Relaxed surfaces of Y2ZrO5 (C2/c)

Miller indices refer to the conventional cell with roughly a = 11.8 Å, b = 5.3 Å, c = 7.4 Å, beta = 108.4°. A slab's termination, or an adsorbate's site, needn't be the most stable one. Unless it was free, the lattice is the bulk crystal's, which may come from another functional.

A (310) slab (40 O, 16 Y and 8 Zr atoms), relaxed in r2SCAN with the first 26 atoms held:
64
Lattice="7.4774 0 0 2.0371 9.7405 0 0 0 26.3998" pbc="T T F"
O 2.205 9.678 11.138
O 6.199 2.737 11.328
Y 4.05 3.877 11.57
Y 5.8 7.094 11.614
Zr 2.037 0.775 11.699
Zr 5.776 0.775 11.699
Y 7.789 4.195 11.784
Y 2.061 7.413 11.827
O 7.39 8.553 12.07
O 3.906 1.612 12.26
O 4.27 8.494 12.415
O 5.58 5.15 12.56
O 2.46 4.853 12.745
O 1.614 1.179 13.655
O 5.972 0.882 13.84
O 1.841 7.279 13.985
O 7.645 4.42 14.14
O 6.199 7.22 14.33
Y 3.763 1.837 14.616
Y 4.05 8.36 14.573
Zr 2.037 5.258 14.701
Zr 5.776 5.258 14.701
Y 7.502 2.155 14.829
Y 7.789 8.678 14.786
O 5.353 3.295 15.072
O 3.906 6.095 15.262
O 3.94 1.686 7.636
O 7.732 1.814 8.132
O 6.097 5.01 8.117
O 3.606 7.823 8.073
O 8.019 8.071 8.083
O 1.909 5.136 8.37
Y 6.023 9.312 8.444
Y 5.689 2.651 8.532
Y 2.239 2.714 8.683
Zr 7.679 6.192 8.668
Zr 4.146 6.057 8.797
Y 2.257 9.491 8.807
O 4.078 3.858 9.44
O 5.844 7.237 9.427
O 5.507 0.622 9.626
O 2.378 0.432 9.657
O 3.691 6.288 10.708
O 7.929 6.096 10.752
O 1.749 2.763 10.93
O 2.325 3.269 15.469
O 5.66 9.676 15.648
O 2.42 9.485 15.692
O 1.696 5.6 16.742
O 6.044 5.41 16.774
O 7.474 2.174 16.96
O 7.745 8.536 16.973
Y 3.854 6.282 17.592
Zr 9.443 9.716 17.603
Y 1.835 3.318 17.717
Zr 5.91 9.58 17.732
Y 5.862 3.381 17.868
O 2.165 0.896 18.029
Y 7.566 6.46 17.956
O 5.455 1.022 18.283
O 3.819 4.218 18.268
O 5.57 7.701 18.317
O 2.506 7.95 18.326
O 7.612 4.346 18.764

A (100) slab (20 O, 8 Y and 4 Zr atoms), relaxed in r2SCAN:
32
Lattice="5.3955 0 0 0 7.4774 0 0 0 24.3859" pbc="T T F"
Y 2.977 1.781 7.834
Y 2.419 5.519 7.834
O 1.335 0.326 7.855
O 4.06 4.064 7.855
O 1.498 3.315 8.092
O 3.898 7.054 8.092
Zr 0.041 0.021 9.409
Zr 5.354 3.76 9.409
O 4.381 1.88 9.482
O 1.014 5.619 9.482
O 1.313 0.373 10.983
O 4.082 4.112 10.983
O 1.346 3.572 11.164
O 4.05 7.311 11.164
Y 2.812 1.956 11.453
Y 2.584 5.695 11.453
Y 5.281 0.081 12.933
Y 0.114 3.82 12.933
O 4.043 2.203 13.222
O 1.352 5.942 13.222
O 1.384 1.664 13.403
O 4.011 5.403 13.403
O 3.712 0.157 14.904
O 1.684 3.896 14.904
Zr 2.656 2.016 14.977
Zr 2.739 5.755 14.977
O 4.196 2.46 16.294
O 1.2 6.199 16.294
O 1.363 1.711 16.531
O 4.033 5.45 16.531
Y 5.117 0.256 16.552
Y 0.279 3.995 16.552

A (310) slab (60 O, 24 Y and 12 Zr atoms), relaxed in r2SCAN with the first 32 atoms held:
96
Lattice="7.4774 0 0 2.0371 9.7405 0 0 0 32.4045" pbc="T T F"
O 1.614 1.179 13.655
O 5.972 0.882 13.84
O 1.841 7.279 13.985
O 7.645 4.42 14.14
O 6.199 7.22 14.33
Y 3.763 1.837 14.616
Y 4.05 8.36 14.573
Zr 2.037 5.258 14.701
Zr 5.776 5.258 14.701
Y 7.502 2.155 14.829
Y 7.789 8.678 14.786
O 5.353 3.295 15.072
O 3.906 6.095 15.262
O 2.233 3.236 15.417
O 5.58 9.633 15.562
O 2.46 9.336 15.748
O 1.614 5.662 16.657
O 5.972 5.365 16.843
O 7.281 2.021 16.987
O 7.645 8.903 17.143
O 4.162 1.963 17.333
Y 2.013 3.102 17.575
Y 3.763 6.32 17.619
Zr 0 0 17.703
Zr 3.739 0 17.703
Y 5.751 3.421 17.788
Y 7.502 6.638 17.832
O 5.353 7.778 18.074
O 1.869 0.837 18.264
O 2.233 7.719 18.42
O 3.543 4.376 18.564
O 7.901 4.079 18.75
O 3.935 1.665 7.676
O 7.706 1.776 8.141
O 3.697 7.838 8.07
O 8.025 8.033 8.1
O 6.07 5.036 8.154
O 1.838 5.083 8.368
Y 5.968 9.272 8.423
Y 5.69 2.625 8.639
Y 2.216 2.715 8.648
Zr 7.678 6.169 8.723
Zr 4.225 6.061 8.827
Y 2.253 9.451 8.793
O 4.029 3.882 9.402
O 5.86 7.25 9.52
O 2.359 0.439 9.648
O 5.461 0.535 9.649
O 3.724 6.234 10.736
O 7.918 6.055 10.816
O 1.751 2.778 10.938
O 6.197 2.767 11.092
O 2.2 9.639 11.111
Y 3.969 3.911 11.523
Zr 2.003 0.815 11.653
Zr 5.759 0.753 11.657
Y 5.839 7.126 11.72
Y 2.082 7.357 11.836
Y 7.771 4.163 11.88
O 3.897 1.606 12.229
O 7.484 8.53 12.173
O 4.224 8.479 12.404
O 5.576 5.095 12.596
O 2.39 4.879 12.729
O 7.125 0.378 19.675
O 3.939 0.163 19.808
O 7.328 6.519 20.001
O 5.617 3.652 20.176
O 4.068 6.468 20.231
Y 1.744 1.095 20.524
Y 1.992 7.641 20.568
Zr 3.755 4.504 20.748
Y 5.712 7.872 20.684
Zr 7.512 4.443 20.752
Y 5.545 1.347 20.881
O 3.317 2.49 21.313
O 1.875 5.359 21.293
O 7.763 2.48 21.467
O 3.633 8.943 21.589
O 7.828 8.764 21.669
O 4.054 4.723 22.755
O 7.155 4.819 22.756
O 5.692 7.748 22.884
O 5.486 1.376 23.002
Y 1.821 5.547 23.612
Zr 7.326 8.937 23.578
Zr 3.874 8.829 23.681
Y 7.298 2.542 23.757
Y 3.825 2.633 23.765
O 0.199 0.175 24.036
Y 5.584 5.726 23.981
O 3.445 0.222 24.25
O 1.809 3.481 24.264
O 3.527 6.965 24.305
O 7.855 7.16 24.335
O 5.58 3.592 24.728
